Relaxed crystal structures

Na2AgCd5 (I4/mmm), relaxed in r2SCAN:
{"group": "I4/mmm", "cell": {"a": 6.259, "c": 8.94}, "sites": [["Na", "4c", 0, 0.5, 0], ["Ag", "2a", 0, 0, 0], ["Cd", "2b", 0, 0, 0.5], ["Cd", "8f", 0.25, 0.25, 0.25]]}

Na2Ag (I4/mcm), relaxed in r2SCAN:
{"group": "I4/mcm", "cell": {"a": 7.484, "c": 5.687}, "sites": [["Ag", "4a", 0, 0, 0.25], ["Na", "8h", 0.1695, 0.6695, 0]]}

Sr2AgCd (Fm-3m), relaxed in r2SCAN:
{"group": "Fm-3m", "cell": {"a": 7.939}, "sites": [["Ag", "4a", 0, 0, 0], ["Cd", "4b", 0.5, 0.5, 0.5], ["Sr", "8c", 0.25, 0.25, 0.25]]}

Na7Ag (Fm-3m), relaxed in r2SCAN:
{"group": "Fm-3m", "cell": {"a": 10.051}, "sites": [["Ag", "4a", 0, 0, 0], ["Na", "4b", 0.5, 0.5, 0.5], ["Na", "24d", 0, 0.25, 0.25]]}

Na7Cd (Fm-3m), relaxed in PBE:
{"group": "Fm-3m", "cell": {"a": 10.234}, "sites": [["Cd", "4a", 0, 0, 0], ["Na", "4b", 0.5, 0.5, 0.5], ["Na", "24d", 0, 0.25, 0.25]]}

Na2CdPb (F-43m), relaxed in PBE:
{"group": "F-43m", "cell": {"a": 7.505}, "sites": [["Pb", "4a", 0, 0, 0], ["Cd", "4c", 0.25, 0.25, 0.25], ["Na", "4b", 0.5, 0.5, 0.5], ["Na", "4d", 0.75, 0.75, 0.75]]}

NaSrAg4 (F-43m), relaxed in r2SCAN:
{"group": "F-43m", "cell": {"a": 8.126}, "sites": [["Sr", "4a", 0, 0, 0], ["Na", "4c", 0.25, 0.25, 0.25], ["Ag", "16e", 0.6244, 0.6244, 0.6244]]}

NaAg (Pm-3m), relaxed in r2SCAN:
{"group": "Pm-3m", "cell": {"a": 3.527}, "sites": [["Ag", "1a", 0, 0, 0], ["Na", "1b", 0.5, 0.5, 0.5]]}

Na2PdAg3 (R-3m), relaxed in PBE:
{"group": "R-3m", "cell": {"a": 5.625, "c": 13.577}, "sites": [["Pd", "3a", 0, 0, 0], ["Ag", "9d", 0.5, 0, 0.5], ["Na", "6c", 0, 0, 0.3727]]}

Na2PtAg3 (R-3m), relaxed in r2SCAN:
{"group": "R-3m", "cell": {"a": 5.527, "c": 13.49}, "sites": [["Pt", "3a", 0, 0, 0], ["Ag", "9d", 0.5, 0, 0.5], ["Na", "6c", 0, 0, 0.3712]]}

Pd2Ag5Cd (I4/mmm), relaxed in PBE:
{"group": "I4/mmm", "cell": {"a": 5.749, "c": 8.407}, "sites": [["Pd", "4c", 0, 0.5, 0], ["Cd", "2a", 0, 0, 0], ["Ag", "2b", 0, 0, 0.5], ["Ag", "8f", 0.25, 0.25, 0.25]]}

NaPdAg6 (Fm-3m), relaxed in PBE:
{"group": "Fm-3m", "cell": {"a": 8.301}, "sites": [["Na", "4a", 0, 0, 0], ["Pd", "4b", 0.5, 0.5, 0.5], ["Ag", "24d", 0, 0.25, 0.25]]}

NaPdAg6 (Fm-3m), relaxed in r2SCAN:
{"group": "Fm-3m", "cell": {"a": 8.216}, "sites": [["Na", "4a", 0, 0, 0], ["Pd", "4b", 0.5, 0.5, 0.5], ["Ag", "24d", 0, 0.25, 0.25]]}
